Relaxed structures: Cmcm ScSi(001) on Fm-3m LiF(100)

4 cells of ScSi(001) on 10 of LiF(100), with [100] along [001]; the film is strained by +0.3% and −0.5% in the plane and +0.3% along its normal. The learned potential PET-MAD placed the film on the substrate, for up to three pairs of terminations. DFT then relaxed up to 6 Å on each side of the interface, with the rest of the substrate held and the rest of the film rigid, and the same atoms of each slab alone.

The interface (90 F, 90 Li, 28 Sc and 28 Si atoms), relaxed in r2SCAN+rVV10:
236
Lattice="2.8046 2.8046 0 -14.0232 14.0232 0 0 0 43.2" pbc="T T F"
F -1.398 1.402 6.623
F -4.202 4.207 6.623
F -1.398 4.207 6.623
F -7.007 7.011 6.623
F -4.202 7.011 6.623
F -9.812 9.816 6.623
F -7.007 9.816 6.623
F -12.616 12.62 6.623
F -9.812 12.62 6.623
F -12.616 15.425 6.623
Li -2.803 2.803 6.706
Li 0.002 2.803 6.706
Li -5.608 5.607 6.706
Li -2.803 5.607 6.706
Li -8.412 8.412 6.706
Li -5.608 8.412 6.706
Li -11.217 11.217 6.706
Li -8.412 11.217 6.706
Li -14.022 14.021 6.706
Li -11.217 14.021 6.706
Li -1.398 1.404 8.639
Li 1.407 1.404 8.639
Li -4.203 4.209 8.639
Li -1.398 4.209 8.639
Li -7.007 7.013 8.639
Li -4.203 7.013 8.639
Li -9.812 9.818 8.639
Li -7.007 9.818 8.639
Li -12.617 12.623 8.639
Li -9.812 12.623 8.639
F -2.802 2.804 8.65
F 0.003 2.804 8.65
F -5.607 5.609 8.65
F -2.802 5.609 8.65
F -8.411 8.413 8.65
F -5.607 8.413 8.65
F -11.216 11.218 8.65
F -8.411 11.218 8.65
F -14.021 14.023 8.65
F -11.216 14.023 8.65
Li 0 0 10.639
F -1.402 1.402 10.639
F 1.402 1.402 10.639
Li -2.805 2.805 10.639
Li 0 2.805 10.639
F -4.207 4.207 10.639
F -1.402 4.207 10.639
Li -5.609 5.609 10.639
Li -2.805 5.609 10.639
F -7.012 7.012 10.639
F -4.207 7.012 10.639
Li -8.414 8.414 10.639
Li -5.609 8.414 10.639
F -9.816 9.816 10.639
F -7.012 9.816 10.639
Li -11.219 11.219 10.639
Li -8.414 11.219 10.639
F -12.621 12.621 10.639
F -9.816 12.621 10.639
Li -11.219 14.023 10.639
F 0 0 12.622
Li -1.402 1.402 12.622
Li 1.402 1.402 12.622
F -2.805 2.805 12.622
F 0 2.805 12.622
Li -4.207 4.207 12.622
Li -1.402 4.207 12.622
F -5.609 5.609 12.622
F -2.805 5.609 12.622
Li -7.012 7.012 12.622
Li -4.207 7.012 12.622
F -8.414 8.414 12.622
F -5.609 8.414 12.622
Li -9.816 9.816 12.622
Li -7.012 9.816 12.622
F -11.219 11.219 12.622
F -8.414 11.219 12.622
Li -12.621 12.621 12.622
Li -9.816 12.621 12.622
F -11.219 14.023 12.622
Li 0 0 14.605
F -1.402 1.402 14.605
F 1.402 1.402 14.605
Li -2.805 2.805 14.605
Li 0 2.805 14.605
F -4.207 4.207 14.605
F -1.402 4.207 14.605
Li -5.609 5.609 14.605
Li -2.805 5.609 14.605
F -7.012 7.012 14.605
F -4.207 7.012 14.605
Li -8.414 8.414 14.605
Li -5.609 8.414 14.605
F -9.816 9.816 14.605
F -7.012 9.816 14.605
Li -11.219 11.219 14.605
Li -8.414 11.219 14.605
F -12.621 12.621 14.605
F -9.816 12.621 14.605
Li -11.219 14.023 14.605
F 0 0 16.589
Li -1.402 1.402 16.589
Li 1.402 1.402 16.589
F -2.805 2.805 16.589
F 0 2.805 16.589
Li -4.207 4.207 16.589
Li -1.402 4.207 16.589
F -5.609 5.609 16.589
F -2.805 5.609 16.589
Li -7.012 7.012 16.589
Li -4.207 7.012 16.589
F -8.414 8.414 16.589
F -5.609 8.414 16.589
Li -9.816 9.816 16.589
Li -7.012 9.816 16.589
F -11.219 11.219 16.589
F -8.414 11.219 16.589
Li -12.621 12.621 16.589
Li -9.816 12.621 16.589
F -11.219 14.023 16.589
F -1.397 1.397 18.544
Li -2.805 2.806 18.582
Li 0.003 2.803 18.556
F -4.207 4.208 18.581
F -1.397 4.202 18.573
Li -5.613 5.614 18.579
Li -2.789 5.595 18.581
F -7.002 7.003 18.598
F -4.205 7.011 18.578
Li -8.412 8.412 18.595
Li -5.619 8.424 18.611
F -9.827 9.827 18.582
F -7.012 9.816 18.593
Li -11.224 11.225 18.574
Li -8.412 11.216 18.589
F -12.619 12.62 18.581
F -9.823 12.628 18.566
Li -14.01 14.011 18.572
Li -11.225 14.03 18.579
F -12.618 15.423 18.566
Li -1.388 1.39 20.438
F -0.025 0.026 20.546
Li -4.204 7.01 20.475
Li -9.823 12.628 20.478
Li 1.391 1.415 20.552
F -2.747 2.748 20.559
F 0.01 2.796 20.567
Li -4.186 4.188 20.57
Li -1.36 4.166 20.595
F -5.599 5.6 20.648
F -2.81 5.616 20.558
F -8.417 8.418 20.553
F -5.577 8.383 20.634
Li -7.031 9.836 20.586
Li -9.862 9.862 20.605
F -11.242 11.243 20.623
F -8.462 11.267 20.573
Li -12.631 12.632 20.613
F -11.195 14.001 20.575
Li -6.981 6.981 20.681
F 1.374 1.433 22.41
F -4.158 4.161 22.416
Li -8.469 8.469 22.413
F -1.311 4.118 22.519
Li -2.651 5.457 22.512
F -9.854 9.855 22.505
F -12.637 12.639 22.55
Li -11.315 14.122 22.54
F -6.998 7 22.604
F -7.071 9.876 22.559
Li 0.045 2.763 22.709
Li -13.967 13.97 22.73
Li -2.83 2.833 22.756
Li -11.249 11.251 22.814
Li -5.503 5.506 22.864
Li -5.759 8.565 22.876
Li -8.408 11.214 22.856
F -10.007 12.816 23.214
F -1.358 1.362 23.271
F -3.827 6.636 23.443
Sc -10.206 13.017 25.42
Sc -1.212 1.219 25.456
Si -3.322 3.331 25.521
Sc -3.369 6.181 25.509
Si -10.248 10.256 25.54
Si -12.408 15.22 25.477
Si -5.432 8.246 25.609
Sc -8.196 8.204 25.76
Sc -13.289 13.296 27.341
Si 0.609 2.204 27.355
Sc -1.382 4.194 27.37
Si -4.314 4.323 27.386
Sc -6.283 6.291 27.435
Sc -8.38 11.192 27.422
Si -11.306 11.315 27.364
Si -6.409 9.223 27.497
Sc -1.221 1.231 29.245
Sc -10.337 13.152 29.244
Si -12.304 15.114 29.246
Si -3.187 3.193 29.261
Sc -3.324 6.139 29.268
Si -5.277 8.087 29.31
Sc -8.24 8.251 29.298
Si -10.203 10.209 29.276
Si 0.598 2.225 31.118
Sc -1.362 4.167 31.117
Si -4.311 4.329 31.118
Sc -6.27 6.271 31.117
Si -6.414 9.237 31.118
Sc -8.374 11.179 31.117
Si -11.322 11.34 31.118
Sc -13.282 13.282 31.117
Sc -1.244 1.255 32.936
Si -3.204 3.212 32.929
Sc -3.348 6.163 32.936
Si -5.308 8.12 32.929
Sc -8.256 8.267 32.936
Si -10.216 10.223 32.929
Sc -10.359 13.175 32.936
Si -12.319 15.132 32.929
Si 0.592 2.223 34.77
Sc -1.384 4.197 34.798
Si -4.316 4.326 34.77
Sc -6.292 6.3 34.798
Si -6.42 9.235 34.77
Sc -8.395 11.208 34.798
Si -11.328 11.338 34.77
Sc -13.303 13.312 34.798
Sc -1.211 1.221 36.56
Sc -3.315 6.13 36.56
Sc -8.223 8.233 36.56
Sc -10.326 13.141 36.56
Si -3.324 3.336 36.678
Si -5.428 8.244 36.678
Si -10.336 10.347 36.678
Si -12.44 15.255 36.678

The strained slab of Cmcm ScSi(001) alone (28 Sc and 28 Si atoms), relaxed in r2SCAN+rVV10:
56
Lattice="2.8046 2.8046 0 -14.0232 14.0232 0 0 0 25.6" pbc="T T F"
Si -3.309 3.322 7.174
Si -5.413 8.23 7.174
Si -10.321 10.334 7.173
Si -12.424 15.242 7.173
Sc -1.191 1.204 7.31
Sc -3.295 6.112 7.31
Sc -8.203 8.215 7.31
Sc -10.306 13.123 7.31
Si 0.626 2.192 9.094
Sc -1.366 4.183 9.07
Si -4.283 4.296 9.093
Sc -6.274 6.286 9.07
Si -6.386 9.204 9.093
Sc -8.378 11.194 9.07
Si -11.294 11.307 9.093
Sc -13.286 13.298 9.07
Sc -1.21 1.225 10.948
Sc -3.314 6.133 10.947
Sc -8.222 8.236 10.947
Sc -10.325 13.144 10.947
Si -3.168 3.177 10.96
Si -5.271 8.086 10.96
Si -10.18 10.189 10.96
Si -12.283 15.097 10.96
Si 0.609 2.217 12.803
Sc -1.351 4.159 12.802
Si -4.299 4.321 12.803
Sc -6.259 6.263 12.802
Si -6.402 9.229 12.803
Sc -8.362 11.171 12.802
Si -11.31 11.332 12.803
Sc -13.27 13.274 12.802
Sc -1.232 1.247 14.621
Si -3.192 3.204 14.614
Sc -3.336 6.156 14.621
Si -5.296 8.112 14.614
Sc -8.244 8.259 14.621
Si -10.204 10.216 14.614
Sc -10.348 13.167 14.621
Si -12.307 15.124 14.614
Si 0.604 2.215 16.455
Sc -1.372 4.189 16.483
Si -4.304 4.319 16.455
Sc -6.28 6.292 16.483
Si -6.408 9.227 16.455
Sc -8.384 11.2 16.483
Si -11.316 11.33 16.455
Sc -13.292 13.304 16.483
Sc -1.2 1.214 18.245
Sc -3.303 6.122 18.245
Sc -8.211 8.225 18.245
Sc -10.315 13.133 18.245
Si -3.313 3.328 18.363
Si -5.416 8.236 18.363
Si -10.324 10.339 18.363
Si -12.428 15.248 18.363
